Relaxed structures: Fm-3m Ag(110) on R-3 Mo3Te4(01-12)

6 cells of Ag(110) on 1 of Mo3Te4(01-12), with [1-1-1] along [01-1-1]; the film is strained by +2.8% and +0.6% in the plane and −1.1% along its normal. The learned potential PET-MAD placed the film on the substrate, for up to three pairs of terminations. DFT then relaxed up to 6 Å on each side of the interface, with the rest of the substrate held and the rest of the film rigid, and the same atoms of each slab alone.

The interface (Ag48Mo18Te24), relaxed in r2SCAN+rVV10:
90
Lattice="7.114 0 0 0 10.2775 0 0 0 40.32" pbc="T T F"
Te 4.681 5.177 7.015
Te 1.058 3.728 7.431
Mo 2.378 5.965 8.28
Mo 3.391 3.673 8.884
Te 3.544 8.305 9.113
Te 0.067 7.066 9.311
Mo 4.612 5.83 9.703
Mo 1.057 4.535 10.075
Te 5.63 3.266 10.426
Te 2.058 1.901 10.527
Mo 2.364 6.667 10.957
Mo 3.274 4.236 11.536
Te 5.11 10.261 11.911
Te 1.35 8.944 12.303
Te 4.77 6.458 12.359
Te 0.995 5.133 12.764
Mo 2.823 0.89 13.107
Mo 3.759 8.74 13.726
Te 4.059 3.207 14.066
Te 0.491 1.862 14.156
Mo 5.045 0.648 14.576
Mo 1.45 9.63 14.931
Te 2.434 7.071 15.441
Te 6.002 8.416 15.351
Mo 2.735 1.537 15.781
Mo 3.671 9.388 16.4
Te 5.522 5.153 16.815
Te 5.12 1.352 17.2
Te 1.804 3.806 17.215
Te 1.363 0.007 17.584
Mo 3.229 6.053 18.028
Mo 4.181 3.62 18.674
Te 4.458 8.44 18.971
Te 0.927 7.075 19.148
Mo 5.46 5.86 19.45
Mo 1.963 4.493 19.843
Te 6.505 3.295 20.071
Te 2.943 1.968 20.568
Mo 3.161 6.696 20.616
Mo 4.234 4.377 21.285
Te 5.56 6.944 22.015
Te 1.834 5.089 22.526
Ag 7.062 2.343 22.593
Ag 3.164 1.991 23.377
Ag 0.776 8.979 23.401
Ag 5.492 0.192 23.471
Ag 3.118 7.463 23.487
Ag 6.02 4.825 23.647
Ag 0.802 1.104 24.871
Ag 3.347 4.507 24.858
Ag 5.577 7.953 24.904
Ag 3.157 9.787 24.902
Ag 5.489 2.586 24.963
Ag 0.881 6.381 24.985
Ag 0.774 3.705 26.188
Ag 3.113 1.982 26.315
Ag 5.58 5.395 26.349
Ag 3.23 7.129 26.331
Ag 0.828 8.855 26.323
Ag 5.538 0.184 26.369
Ag 0.786 1.144 27.724
Ag 3.155 4.535 27.704
Ag 5.54 2.818 27.757
Ag 0.818 6.236 27.76
Ag 5.562 7.954 27.764
Ag 3.155 9.697 27.766
Ag 5.54 0.259 29.177
Ag 3.168 1.972 29.177
Ag 0.797 3.684 29.177
Ag 5.54 5.397 29.177
Ag 3.168 7.11 29.177
Ag 0.797 8.823 29.177
Ag 0.801 1.111 30.574
Ag 5.543 2.824 30.574
Ag 3.172 4.537 30.574
Ag 0.801 6.25 30.574
Ag 5.543 7.963 30.574
Ag 3.172 9.675 30.574
Ag 5.541 0.257 32.07
Ag 3.17 1.97 32.07
Ag 0.798 3.683 32.07
Ag 5.541 5.396 32.07
Ag 3.17 7.109 32.07
Ag 0.798 8.822 32.07
Ag 0.797 1.113 33.348
Ag 5.54 2.826 33.348
Ag 3.168 4.539 33.348
Ag 0.797 6.252 33.348
Ag 5.54 7.965 33.348
Ag 3.168 9.678 33.348

The strained slab of Fm-3m Ag(110) alone (Ag48), relaxed in r2SCAN+rVV10:
48
Lattice="7.114 0 0 0 10.2775 0 0 0 23.04" pbc="T T F"
Ag 5.544 0.273 6.631
Ag 3.174 1.988 6.631
Ag 0.802 3.699 6.631
Ag 5.541 5.41 6.631
Ag 3.168 7.121 6.632
Ag 0.799 8.836 6.632
Ag 0.803 1.128 7.906
Ag 5.547 2.842 7.908
Ag 3.173 4.554 7.912
Ag 0.798 6.267 7.908
Ag 5.542 7.981 7.906
Ag 3.173 9.694 7.906
Ag 5.545 0.27 9.411
Ag 3.173 1.986 9.411
Ag 0.801 3.696 9.412
Ag 5.543 5.41 9.411
Ag 3.172 7.126 9.412
Ag 0.801 8.833 9.412
Ag 0.802 1.125 10.8
Ag 5.545 2.839 10.801
Ag 3.173 4.553 10.802
Ag 0.801 6.263 10.801
Ag 5.545 7.979 10.801
Ag 3.174 9.692 10.8
Ag 5.546 0.27 12.238
Ag 3.174 1.983 12.238
Ag 0.803 3.696 12.238
Ag 5.546 5.409 12.238
Ag 3.174 7.121 12.238
Ag 0.803 8.834 12.238
Ag 0.807 1.122 13.636
Ag 5.549 2.835 13.636
Ag 3.178 4.548 13.636
Ag 0.807 6.261 13.636
Ag 5.549 7.974 13.636
Ag 3.178 9.687 13.636
Ag 5.547 0.268 15.132
Ag 3.176 1.981 15.132
Ag 0.804 3.694 15.132
Ag 5.547 5.407 15.132
Ag 3.176 7.12 15.132
Ag 0.804 8.833 15.132
Ag 0.803 1.124 16.409
Ag 5.546 2.837 16.409
Ag 3.174 4.55 16.409
Ag 0.803 6.263 16.409
Ag 5.546 7.976 16.409
Ag 3.174 9.689 16.409
